Relaxed structures from a DFT study of the aqueous oxidation of the Ga-P bond of GaCl2(H2O)-PH2 (a cluster model of GaP) by H2O2; 3 further explicit waters, multistep oxidation

They can include metastable forms and fragments. Learned potentials proposed many of the starting structures.

The reactants' complex (2 Cl, 1 Ga, 12 H, 6 O and 1 P atoms, singlet), relaxed in B3LYP-D4 in a continuum of water:
22
pbc="F F F"
O 0.915 1.34 -0.172
Ga -0.135 1.768 1.426
Cl 1.4 2.676 2.76
Cl -0.551 -0.3 2.316
P -1.981 3.033 0.792
O 2.49 -1.244 1.448
O 2.556 -0.742 0.102
O -1.31 -1.594 -0.636
O -0.684 0.636 -2.093
O 1.208 -2.579 -1.208
H 1.58 0.595 -0.075
H -1.067 -0.165 -1.662
H -2.539 3.024 2.1
H -2.709 1.892 0.355
H 1.597 -0.967 1.753
H 2.092 -1.461 -0.436
H -1.265 -1.296 0.293
H -2.106 -2.145 -0.697
H 0.316 1.101 -0.959
H -1.419 1.263 -2.177
H 1.339 -2.535 -2.168
H 0.273 -2.3 -1.06

The products' complex (2 Cl, 1 Ga, 12 H, 6 O and 1 P atoms, singlet), relaxed in B3LYP-D4 in a continuum of water:
22
pbc="F F F"
O -1.033 -1.533 0.212
Ga -1.784 0.219 0.166
Cl -2.869 0.516 2.053
Cl -3.059 0.328 -1.621
P -0.443 3.069 -0.008
O -0.361 1.415 0.025
O 0.549 -1.82 2.219
O 0.347 -2.052 -1.893
O 1.323 0.464 -1.988
O 1.73 0.54 1.643
H -0.512 -1.783 -0.635
H 2.232 0.521 -1.655
H -1.321 3.322 1.088
H -1.48 3.272 -0.968
H 1.014 0.87 1.052
H 1.163 -2.565 2.127
H 0.759 -1.157 -2.029
H -0.206 -2.207 -2.675
H -0.414 -1.705 1.01
H 0.764 0.835 -1.267
H 1.095 -1.001 2.076
H 2.504 0.451 1.067

An intermediate (2 Cl, 1 Ga, 12 H, 6 O and 1 P atoms, singlet), relaxed in B3LYP-D4 in a continuum of water:
22
pbc="F F F"
O 0.307 -0.552 1.749
Ga 1.91 0.125 0.913
Cl 3.534 -1.19 1.651
Cl 2.117 2.188 1.682
P 1.663 -0.023 -1.439
O -1.153 2.321 -0.698
O 0.315 0.448 -1.993
O -1.751 -1.28 -1.555
O -1.653 1.115 1.658
O -0.634 -2.618 0.516
H -0.041 -1.398 1.295
H -0.471 0.114 1.75
H 1.938 -1.359 -1.805
H 2.744 0.661 -2.037
H -0.615 3.121 -0.603
H -0.577 1.678 -1.184
H -2.504 -0.762 -1.231
H -1.042 -0.615 -1.741
H -1.486 1.625 0.818
H -1.61 1.768 2.373
H 0.071 -3.177 0.155
H -1.064 -2.191 -0.273

An intermediate (2 Cl, 1 Ga, 12 H, 6 O and 1 P atoms, singlet), relaxed in B3LYP-D4 in a continuum of water:
22
pbc="F F F"
O -0.521 0.559 2.106
Ga -1.549 1.548 -1.304
Cl -2.229 3.472 -0.438
Cl -2.387 1.26 -3.337
P 0.848 1.547 -1.403
O 1.488 0.103 -1.336
O 1.982 -0.436 1.613
O 1.029 -2.967 1.135
O -1.94 0.106 -0.196
O -0.132 -1.744 -1
H -0.566 1.518 2.238
H 1.104 -0.017 1.798
H 1.335 2.173 -2.564
H 1.419 2.314 -0.373
H 0.798 -0.716 -1.21
H 2.146 -0.227 0.677
H 0.428 -3.226 1.85
H 1.424 -2.106 1.427
H -2.891 -0.059 -0.101
H -1.081 0.388 1.308
H -0.91 -1.227 -0.666
H 0.205 -2.264 -0.224

An intermediate (2 Cl, 1 Ga, 12 H, 6 O and 1 P atoms, singlet), relaxed in B3LYP-D4 in a continuum of water:
22
pbc="F F F"
O -1.4 -0.689 -0.865
Ga -1.072 -0.613 0.971
Cl -1.505 -2.919 1.416
Cl -2.606 0.246 2.352
P 1.132 -1.193 1.749
O -0.452 1.421 0.579
O 2.334 -0.139 1.659
O 0.915 -0.457 -2.26
O -2.984 1.362 -1.757
O 1.991 1.236 -0.532
H 1.714 0.619 -1.27
H -1.794 -1.543 -1.1
H 1.127 -1.566 3.101
H 1.56 -2.372 1.11
H 0.435 1.518 0.142
H -0.422 1.978 1.373
H 0.059 -0.585 -1.769
H 2.308 0.422 0.817
H -2.412 0.625 -1.427
H -2.847 2.075 -1.116
H 2.584 1.905 -0.906
H 1.337 -1.33 -2.267

A reactant or product on its own (2 Cl, 1 Ga, 4 H, 2 O and 1 P atoms, singlet), relaxed in B3LYP-D4 in a continuum of water:
10
pbc="F F F"
O 1.215 0.981 0.602
Ga -0.704 0.714 0.154
Cl -0.819 1.381 -1.924
Cl -1.89 1.883 1.571
O -0.893 -1.083 0.429
P -0.318 -2.35 -0.442
H 1.525 0.532 1.411
H 1.545 1.898 0.643
H -0.699 -1.994 -1.773
H 1.038 -1.961 -0.67
